Relaxed structures: bilayer Bi2TeSe2

The layers stand free in vacuum.

One layer alone (2 Bi, 2 Se and 1 Te atoms), relaxed in r2SCAN+rVV10:
5
Lattice="4.2256 0 0 -2.1128 3.6595 0 0 0 32.4" pbc="T T F"
Se 2.113 1.22 17.567
Bi 0 0 19.066
Te 0 2.44 21.195
Bi 2.113 1.22 23.323
Se 0 0 24.822
